Relaxed structures from a DFT study of Al(N(CH3)2)2(Me-amd) adsorbed on Al/Ir-terminated IrAl(110)

They can include metastable forms and reference structures, such as a clean host or a free molecule. Learned potentials proposed many of the starting structures, and made any amorphous part.

A slab (Al57C8H21Ir56N4), relaxed in rev-vdW-DF2 with the first 56 atoms held:
146
Lattice="14.7277 0 0 -4.9092 12.1497 0 0 0 25" pbc="T T F"
Al 3.682 0 6
Al 11.046 0 6
Ir 1.227 0.868 6
Ir 8.591 0.868 6
Al 6.137 1.736 6
Al 13.5 1.736 6
Ir 3.682 2.603 6
Ir 11.046 2.603 6
Al 1.227 3.471 6
Al 8.591 3.471 6
Ir -1.227 4.339 6
Ir 6.137 4.339 6
Al 3.682 5.207 6
Al 11.046 5.207 6
Ir 1.227 6.075 6
Ir 8.591 6.075 6
Al -1.227 6.943 6
Al 6.137 6.943 6
Ir 3.682 7.811 6
Ir 11.046 7.811 6
Al 1.227 8.678 6
Al 8.591 8.678 6
Ir -1.227 9.546 6
Ir 6.137 9.546 6
Al -3.682 10.414 6
Al 3.682 10.414 6
Ir 1.227 11.282 6
Ir 8.591 11.282 6
Al 0 0 8.126
Al 7.364 0 8.126
Ir 4.909 0.868 8.126
Ir 12.273 0.868 8.126
Al 2.455 1.736 8.126
Al 9.819 1.736 8.126
Ir 0 2.603 8.126
Ir 7.364 2.603 8.126
Al 4.909 3.471 8.126
Al 12.273 3.471 8.126
Ir 2.455 4.339 8.126
Ir 9.819 4.339 8.126
Al 0 5.207 8.126
Al 7.364 5.207 8.126
Ir -2.455 6.075 8.126
Ir 4.909 6.075 8.126
Al 2.455 6.943 8.126
Al 9.819 6.943 8.126
Ir 0 7.811 8.126
Ir 7.364 7.811 8.126
Al -2.455 8.678 8.126
Al 4.909 8.678 8.126
Ir 2.455 9.546 8.126
Ir 9.819 9.546 8.126
Al 0 10.414 8.126
Al 7.364 10.414 8.126
Ir -2.455 11.282 8.126
Ir 4.909 11.282 8.126
Ir 1.205 0.908 10.216
Ir 8.587 0.87 10.194
Ir 3.667 2.624 10.196
Ir 11.042 2.598 10.194
Ir -1.205 4.311 10.227
Ir 6.133 4.335 10.193
Ir 1.235 6.055 10.21
Ir 8.595 6.069 10.193
Ir 3.685 7.808 10.202
Ir 11.049 7.812 10.189
Ir -1.225 9.548 10.189
Ir 6.146 9.548 10.192
Ir 1.226 11.279 10.189
Ir 8.59 11.281 10.191
Al 3.68 0.008 10.262
Al 6.128 1.734 10.264
Al 13.496 1.737 10.293
Al 1.218 3.484 10.333
Al 8.585 3.468 10.269
Al 3.68 5.225 10.265
Al 11.044 5.201 10.254
Al -1.217 6.93 10.264
Al 6.146 6.945 10.254
Al 1.239 8.665 10.265
Al 8.6 8.675 10.262
Al -3.676 10.417 10.264
Al 3.686 10.416 10.258
Al 6.124 12.143 10.252
Ir 4.935 6.08 12.248
Ir 12.259 6.052 12.248
Ir 12.231 0.827 12.259
Ir 4.921 0.857 12.27
Ir 7.352 2.597 12.274
Ir 9.811 4.335 12.273
Ir 0.03 7.784 12.253
Ir 7.381 7.805 12.264
Ir 9.825 9.528 12.273
Ir 2.475 9.552 12.26
Ir -2.441 11.282 12.268
Ir 4.909 11.284 12.272
Ir 0.002 2.548 12.433
Al 12.238 3.455 12.424
Ir 2.499 4.371 12.354
Al 9.823 12.096 12.405
Al 9.794 1.732 12.514
Al 2.496 1.755 12.462
Al 4.905 3.459 12.502
Al 7.372 5.199 12.494
Al 9.824 6.932 12.509
Al -2.438 8.668 12.46
Al 4.926 8.693 12.455
Al 0.011 10.399 12.472
Al 7.361 10.385 12.509
Al 2.462 12.142 12.51
Al -0.013 5.194 12.717
Al 2.491 7 12.85
N -0.249 2.643 14.567
H 13.374 0.869 14.733
Al 2.086 4.95 14.726
N -0.014 4.971 14.769
H -0.707 6.952 14.799
H 4.636 6.064 14.871
N 2.635 6.835 14.898
H 0.4 0.688 15.022
C -0.472 1.338 15.203
H 2.973 2.186 15.177
H 4.512 7.816 15.185
H 0.935 8.086 15.188
C -0.268 3.713 15.323
C 4.036 6.838 15.384
C -0.716 6.081 15.469
H 2.492 8.866 15.483
H -1.771 5.821 15.643
C 1.932 7.923 15.61
C 3.02 2.615 16.191
N 2.586 3.995 16.195
H 14.085 1.394 16.282
H -0.241 6.363 16.42
H 4.069 2.504 16.54
H 4.078 6.654 16.471
H 1.85 7.714 16.693
C -0.548 3.628 16.805
H 2.393 1.979 16.855
H 13.136 3.328 16.991
H 0.112 2.894 17.282
H -0.377 4.587 17.297
C 2.681 4.572 17.519
H 2.303 5.607 17.535
H 3.725 4.592 17.898
H 2.09 3.996 18.264

A slab (Al57C8H21Ir56N4), relaxed in rev-vdW-DF2 with the first 56 atoms held:
146
Lattice="14.7277 0 0 -4.9092 12.1497 0 0 0 25" pbc="T T F"
Al 3.682 0 6
Al 11.046 0 6
Ir 1.227 0.868 6
Ir 8.591 0.868 6
Al 6.137 1.736 6
Al 13.5 1.736 6
Ir 3.682 2.603 6
Ir 11.046 2.603 6
Al 1.227 3.471 6
Al 8.591 3.471 6
Ir -1.227 4.339 6
Ir 6.137 4.339 6
Al 3.682 5.207 6
Al 11.046 5.207 6
Ir 1.227 6.075 6
Ir 8.591 6.075 6
Al -1.227 6.943 6
Al 6.137 6.943 6
Ir 3.682 7.811 6
Ir 11.046 7.811 6
Al 1.227 8.678 6
Al 8.591 8.678 6
Ir -1.227 9.546 6
Ir 6.137 9.546 6
Al -3.682 10.414 6
Al 3.682 10.414 6
Ir 1.227 11.282 6
Ir 8.591 11.282 6
Al 0 0 8.126
Al 7.364 0 8.126
Ir 4.909 0.868 8.126
Ir 12.273 0.868 8.126
Al 2.455 1.736 8.126
Al 9.819 1.736 8.126
Ir 0 2.603 8.126
Ir 7.364 2.603 8.126
Al 4.909 3.471 8.126
Al 12.273 3.471 8.126
Ir 2.455 4.339 8.126
Ir 9.819 4.339 8.126
Al 0 5.207 8.126
Al 7.364 5.207 8.126
Ir -2.455 6.075 8.126
Ir 4.909 6.075 8.126
Al 2.455 6.943 8.126
Al 9.819 6.943 8.126
Ir 0 7.811 8.126
Ir 7.364 7.811 8.126
Al -2.455 8.678 8.126
Al 4.909 8.678 8.126
Ir 2.455 9.546 8.126
Ir 9.819 9.546 8.126
Al 0 10.414 8.126
Al 7.364 10.414 8.126
Ir -2.455 11.282 8.126
Ir 4.909 11.282 8.126
Ir 1.223 0.878 10.214
Ir 8.58 0.868 10.195
Ir 3.666 2.618 10.205
Ir 11.034 2.599 10.194
Ir -1.227 4.34 10.187
Ir 6.133 4.344 10.203
Ir 1.247 6.058 10.185
Ir 8.603 6.078 10.195
Ir 3.685 7.817 10.197
Ir 11.059 7.803 10.197
Ir -1.225 9.546 10.189
Ir 6.138 9.549 10.196
Ir 1.225 11.278 10.194
Ir 8.584 11.28 10.195
Al 3.676 0.015 10.272
Al 11.035 0 10.261
Al 6.119 1.749 10.269
Al 13.491 1.737 10.26
Al 1.218 3.472 10.278
Al 8.586 3.472 10.261
Al 3.691 5.199 10.267
Al 11.055 5.201 10.268
Al -1.198 6.93 10.268
Al 6.149 6.949 10.252
Al 1.227 8.668 10.265
Al 8.598 8.678 10.263
Al -3.688 10.413 10.254
Al 3.679 10.414 10.271
Ir 4.923 6.102 12.24
Ir 4.892 0.907 12.268
Ir 12.252 0.858 12.266
Ir -0.04 2.647 12.262
Ir 7.352 2.619 12.27
Ir 2.439 4.332 12.328
Ir 9.818 4.334 12.27
Ir -2.407 6.059 12.268
Ir 0.015 7.782 12.274
Ir 7.377 7.82 12.267
Ir 2.446 9.542 12.277
Ir 9.82 9.532 12.271
Ir -2.477 11.268 12.255
Ir 4.907 11.293 12.274
Al 9.795 12.147 12.437
Al 7.35 0.004 12.478
Al 9.798 1.74 12.51
Al 12.263 3.468 12.464
Al 7.38 5.212 12.455
Al 2.435 6.917 12.467
Al 9.844 6.934 12.486
Al -2.445 8.679 12.464
Al 4.914 8.7 12.483
Al -0.008 10.415 12.462
Al 7.364 10.413 12.512
Al 2.423 1.679 12.78
Al 4.927 3.501 12.841
Al 0.136 5.233 13.095
H -2.083 5.796 14.553
Al 2.787 3.701 14.66
N 2.228 1.832 14.842
H 0.203 2.532 14.794
H 4.59 5.905 14.809
N 4.738 3.772 14.911
H 3.954 0.621 15.115
N -0.085 5.41 15.093
H 0.387 0.802 15.186
H 6.223 5.289 15.171
C 0.835 1.801 15.335
H 5.444 1.792 15.256
C 5.147 5.122 15.356
C -1.4 5.988 15.408
H 6.631 3.067 15.546
H -1.371 7.083 15.535
H -2.486 11.976 15.493
C 2.97 0.783 15.569
C 5.564 2.802 15.66
N 1.913 4.611 16.085
C 0.75 5.294 16.13
H -1.857 5.518 16.293
H 0.793 2.035 16.416
H 4.973 5.253 16.439
H 3.088 1.034 16.641
H 5.325 2.799 16.74
H 3.356 3.568 17.197
H -0.198 6.866 17.27
C 2.58 4.328 17.364
C 0.38 5.952 17.442
H 3.08 5.21 17.798
H 1.271 6.217 18.019
H 1.884 3.919 18.113
H -0.236 5.284 18.066

A slab (Al57C8H21Ir56N4), relaxed in rev-vdW-DF2 with the first 56 atoms held:
146
Lattice="14.7277 0 0 -4.9092 12.1497 0 0 0 25" pbc="T T F"
Al 3.682 0 6
Al 11.046 0 6
Ir 1.227 0.868 6
Ir 8.591 0.868 6
Al 6.137 1.736 6
Al 13.5 1.736 6
Ir 3.682 2.603 6
Ir 11.046 2.603 6
Al 1.227 3.471 6
Al 8.591 3.471 6
Ir -1.227 4.339 6
Ir 6.137 4.339 6
Al 3.682 5.207 6
Al 11.046 5.207 6
Ir 1.227 6.075 6
Ir 8.591 6.075 6
Al -1.227 6.943 6
Al 6.137 6.943 6
Ir 3.682 7.811 6
Ir 11.046 7.811 6
Al 1.227 8.678 6
Al 8.591 8.678 6
Ir -1.227 9.546 6
Ir 6.137 9.546 6
Al -3.682 10.414 6
Al 3.682 10.414 6
Ir 1.227 11.282 6
Ir 8.591 11.282 6
Al 0 0 8.126
Al 7.364 0 8.126
Ir 4.909 0.868 8.126
Ir 12.273 0.868 8.126
Al 2.455 1.736 8.126
Al 9.819 1.736 8.126
Ir 0 2.603 8.126
Ir 7.364 2.603 8.126
Al 4.909 3.471 8.126
Al 12.273 3.471 8.126
Ir 2.455 4.339 8.126
Ir 9.819 4.339 8.126
Al 0 5.207 8.126
Al 7.364 5.207 8.126
Ir -2.455 6.075 8.126
Ir 4.909 6.075 8.126
Al 2.455 6.943 8.126
Al 9.819 6.943 8.126
Ir 0 7.811 8.126
Ir 7.364 7.811 8.126
Al -2.455 8.678 8.126
Al 4.909 8.678 8.126
Ir 2.455 9.546 8.126
Ir 9.819 9.546 8.126
Al 0 10.414 8.126
Al 7.364 10.414 8.126
Ir -2.455 11.282 8.126
Ir 4.909 11.282 8.126
Ir 8.596 0.863 10.195
Ir 3.686 2.605 10.192
Ir 11.056 2.579 10.194
Ir -1.207 4.31 10.21
Ir 6.137 4.335 10.192
Ir 1.235 6.072 10.189
Ir 8.59 6.068 10.188
Ir 3.681 7.815 10.192
Ir 11.055 7.803 10.182
Al 8.578 8.664 10.233
Ir 6.133 9.545 10.19
Ir -1.255 9.586 10.216
Ir 1.226 11.29 10.194
Ir 8.594 11.293 10.218
Al 3.674 0.007 10.297
Ir 1.209 0.875 10.251
Al 6.15 1.743 10.26
Al 13.513 1.732 10.332
Al 1.231 3.468 10.3
Al 8.594 3.463 10.256
Al 3.694 5.215 10.257
Al 11.043 5.2 10.261
Al -1.223 6.947 10.258
Al 6.134 6.938 10.266
Al 1.227 8.682 10.264
Al -3.687 10.421 10.298
Al 3.681 10.417 10.261
Al 6.137 12.146 10.267
Ir 9.79 9.439 12.232
Ir 4.953 0.896 12.271
Ir 7.386 2.607 12.275
Ir 9.793 4.322 12.264
Ir 2.503 4.377 12.274
Ir -2.44 6.055 12.258
Ir 4.914 6.074 12.274
Ir 0.012 7.81 12.267
Ir 7.367 7.8 12.265
Ir 2.475 9.549 12.27
Ir 4.91 11.281 12.269
Ir 12.305 0.879 12.376
Al 2.495 1.762 12.378
Al 12.218 3.464 12.402
Al 0.031 5.229 12.41
Al 0.049 10.403 12.425
Al 7.336 10.405 12.424
Ir -2.426 11.233 12.425
Al 7.386 0.009 12.51
Al 9.836 1.724 12.525
Ir 0.04 2.599 12.451
Al 4.952 3.49 12.523
Al 7.354 5.209 12.523
Al 9.815 6.88 12.507
Al 2.474 6.967 12.518
Al -2.453 8.634 12.465
Al 4.924 8.665 12.51
Al 9.809 12.005 12.617
Al 13.39 1.26 14.615
N -2.583 11.55 14.56
N -0.156 2.802 14.704
N 9.803 11.804 14.668
H 4.297 0.106 14.786
H 12.82 4.033 14.87
H -0.365 4.926 14.935
H 7.931 10.801 14.869
H 1.759 1.933 15.048
H 9.357 9.731 15.012
H 1.739 3.705 15.06
H -0.837 10.52 15.105
H 10.712 0.279 15.207
C -0.868 3.984 15.228
C 8.953 10.724 15.27
C -1.286 11.515 15.252
C -3.66 11.746 15.275
C 1.168 2.805 15.352
N 12.376 1.19 16.129
C 11.039 0.636 16.195
H -0.894 3.952 16.332
H -1.355 11.711 16.327
H 8.866 10.831 16.361
H 10.298 1.386 16.545
H 1.057 2.804 16.454
C -3.618 11.881 16.784
H 6.076 11.927 16.899
H 2.001 0.51 17.093
H 0.304 0.01 17.164
H -3.312 10.94 17.267
C 12.817 1.641 17.43
H 13.846 2.03 17.397
H 12.17 2.447 17.838
H 12.8 0.818 18.18

A slab (Al57C8H21Ir56N4), relaxed in rev-vdW-DF2 with the first 56 atoms held:
146
Lattice="14.7277 0 0 -4.9092 12.1497 0 0 0 25" pbc="T T F"
Al 3.682 0 6
Al 11.046 0 6
Ir 1.227 0.868 6
Ir 8.591 0.868 6
Al 6.137 1.736 6
Al 13.5 1.736 6
Ir 3.682 2.603 6
Ir 11.046 2.603 6
Al 1.227 3.471 6
Al 8.591 3.471 6
Ir -1.227 4.339 6
Ir 6.137 4.339 6
Al 3.682 5.207 6
Al 11.046 5.207 6
Ir 1.227 6.075 6
Ir 8.591 6.075 6
Al -1.227 6.943 6
Al 6.137 6.943 6
Ir 3.682 7.811 6
Ir 11.046 7.811 6
Al 1.227 8.678 6
Al 8.591 8.678 6
Ir -1.227 9.546 6
Ir 6.137 9.546 6
Al -3.682 10.414 6
Al 3.682 10.414 6
Ir 1.227 11.282 6
Ir 8.591 11.282 6
Al 0 0 8.126
Al 7.364 0 8.126
Ir 4.909 0.868 8.126
Ir 12.273 0.868 8.126
Al 2.455 1.736 8.126
Al 9.819 1.736 8.126
Ir 0 2.603 8.126
Ir 7.364 2.603 8.126
Al 4.909 3.471 8.126
Al 12.273 3.471 8.126
Ir 2.455 4.339 8.126
Ir 9.819 4.339 8.126
Al 0 5.207 8.126
Al 7.364 5.207 8.126
Ir -2.455 6.075 8.126
Ir 4.909 6.075 8.126
Al 2.455 6.943 8.126
Al 9.819 6.943 8.126
Ir 0 7.811 8.126
Ir 7.364 7.811 8.126
Al -2.455 8.678 8.126
Al 4.909 8.678 8.126
Ir 2.455 9.546 8.126
Ir 9.819 9.546 8.126
Al 0 10.414 8.126
Al 7.364 10.414 8.126
Ir -2.455 11.282 8.126
Ir 4.909 11.282 8.126
Ir 1.238 0.85 10.204
Ir 8.601 0.869 10.197
Ir 3.692 2.6 10.197
Ir 11.047 2.605 10.192
Al 1.234 3.475 10.241
Ir -1.232 4.348 10.182
Ir 6.137 4.334 10.197
Ir 1.231 6.079 10.191
Ir 8.579 6.077 10.191
Ir 3.671 7.82 10.198
Ir 11.021 7.829 10.208
Ir 6.131 9.543 10.201
Ir -1.242 9.563 10.17
Ir 8.623 11.246 10.233
Ir 1.227 11.284 10.186
Al 6.139 1.726 10.273
Al 13.514 1.725 10.27
Al 8.59 3.467 10.268
Al 3.685 5.208 10.271
Al 11.041 5.203 10.254
Al -1.217 6.949 10.266
Al 6.124 6.94 10.259
Al 1.205 8.696 10.259
Al 8.588 8.685 10.312
Al -3.699 10.415 10.323
Al 3.673 10.418 10.28
Al -1.209 12.14 10.267
Al 6.146 12.145 10.259
Ir 0.01 2.662 12.241
Ir 4.911 0.817 12.282
Ir 12.274 0.868 12.263
Ir 7.361 2.598 12.275
Ir 2.447 4.335 12.264
Ir 9.815 4.334 12.272
Ir 4.908 6.084 12.275
Ir 12.255 6.075 12.25
Ir 7.314 7.786 12.28
Ir 0.018 7.864 12.275
Al -2.382 8.681 12.346
Ir 2.382 9.555 12.277
Ir -2.463 11.271 12.346
Ir 4.913 11.295 12.276
Al 2.46 1.728 12.421
Al 9.78 6.92 12.398
Al 7.362 10.421 12.448
Al 9.823 1.741 12.507
Al 4.9 3.455 12.488
Al 12.276 3.474 12.479
Al 7.35 5.185 12.511
Al -0.005 5.261 12.485
Al 2.458 6.93 12.49
Al 4.85 8.695 12.495
Ir 9.814 9.554 12.46
Al 2.443 12.138 12.466
Al 0.009 0.162 12.831
Al -0.182 10.402 13.168
H 1.941 9.764 14.64
Al -3.401 10.806 14.563
N 10.211 9.223 14.726
H -2.674 8.108 14.78
N 0.326 0.183 14.894
H 10.59 7.111 14.923
H 2.167 1.275 15.015
H 0.693 2.282 15.107
H 8.097 11.766 15.133
H 8.444 8.135 15.186
C 11.032 8.09 15.193
H 8.23 9.89 15.158
N 0.002 10.396 15.153
C 1.135 1.315 15.403
C 8.925 9.097 15.439
C 1.41 10.175 15.521
C 13.769 0.234 15.621
H 13.383 1.268 15.61
H 1.932 11.108 15.797
N -2.181 10.701 16.041
C -0.838 10.63 16.166
H 11.118 8.126 16.297
H 1.518 9.437 16.33
H 1.192 1.277 16.506
H 9.085 9.124 16.536
H 8.967 12.068 16.676
H -4.033 10.619 17.028
C -2.971 10.751 17.281
H 0.733 11.265 17.514
C -0.259 10.807 17.555
H -2.889 11.714 17.813
H -2.704 9.942 17.98
H -0.152 9.835 18.064
H -0.897 11.439 18.179
